Relaxed structures from a DFT study of gaseous Bi(OMe)3; name: trimethoxobismuth

They can include metastable forms and fragments. An ion may have rearranged or come apart. Learned potentials proposed many of the starting structures.

The neutral form of Bi(OMe)3 (1 Bi, 3 C, 9 H and 3 O atoms, singlet), relaxed in ωB97X-D3(BJ):
16
pbc="F F F"
Bi -1.341 -0.923 -1.263
C -1.396 0.4 1.481
O -1.776 -0.736 0.727
H -2.036 0.456 2.377
H -0.343 0.331 1.814
H -1.515 1.338 0.911
C 0.511 1.495 -1.342
O -0.799 1.021 -1.595
H 0.655 1.736 -0.272
H 1.283 0.763 -1.637
H 0.669 2.418 -1.925
C 1.234 -1.654 0.19
O 0.545 -1.682 -1.045
H 0.57 -1.874 1.044
H 1.71 -0.671 0.367
H 2.029 -2.419 0.166

The cation of Bi(OMe)3 (1 Bi, 3 C, 9 H and 3 O atoms, charge +1, doublet), relaxed in ωB97X-D3(BJ):
16
pbc="F F F"
Bi -1.52 -0.285 -1.041
C -1.773 0.064 1.955
O -0.986 0.334 0.784
H -2.72 -0.454 1.723
H -1.19 -0.563 2.646
H -2.009 1.019 2.449
C 0.759 1.727 -1.415
O -0.233 0.872 -2.004
H 0.512 1.99 -0.376
H 1.741 1.227 -1.446
H 0.809 2.64 -2.024
C 1.34 -1.679 -0.19
O 0.214 -1.905 -0.939
H 1.246 -0.851 0.529
H 2.162 -1.494 -0.926
H 1.647 -2.641 0.276

The anion of Bi(OMe)3 (1 Bi, 3 C, 9 H and 3 O atoms, charge -1, doublet), relaxed in ωB97X-D3(BJ):
16
pbc="F F F"
Bi 0.704 1.321 -0.424
C 1.982 -0.186 2.084
O 1.438 1.024 1.697
H 2.681 -0.067 2.945
H 2.568 -0.688 1.276
H 1.216 -0.932 2.405
C -1.312 -0.347 1.102
O -0.576 -0.317 -0.087
H -0.799 0.169 1.936
H -1.482 -1.399 1.411
H -2.312 0.123 0.977
C -0.836 0.243 -3.07
O 0.023 1.192 -2.541
H -1.035 0.444 -4.149
H -1.824 0.214 -2.558
H -0.436 -0.794 -3.005
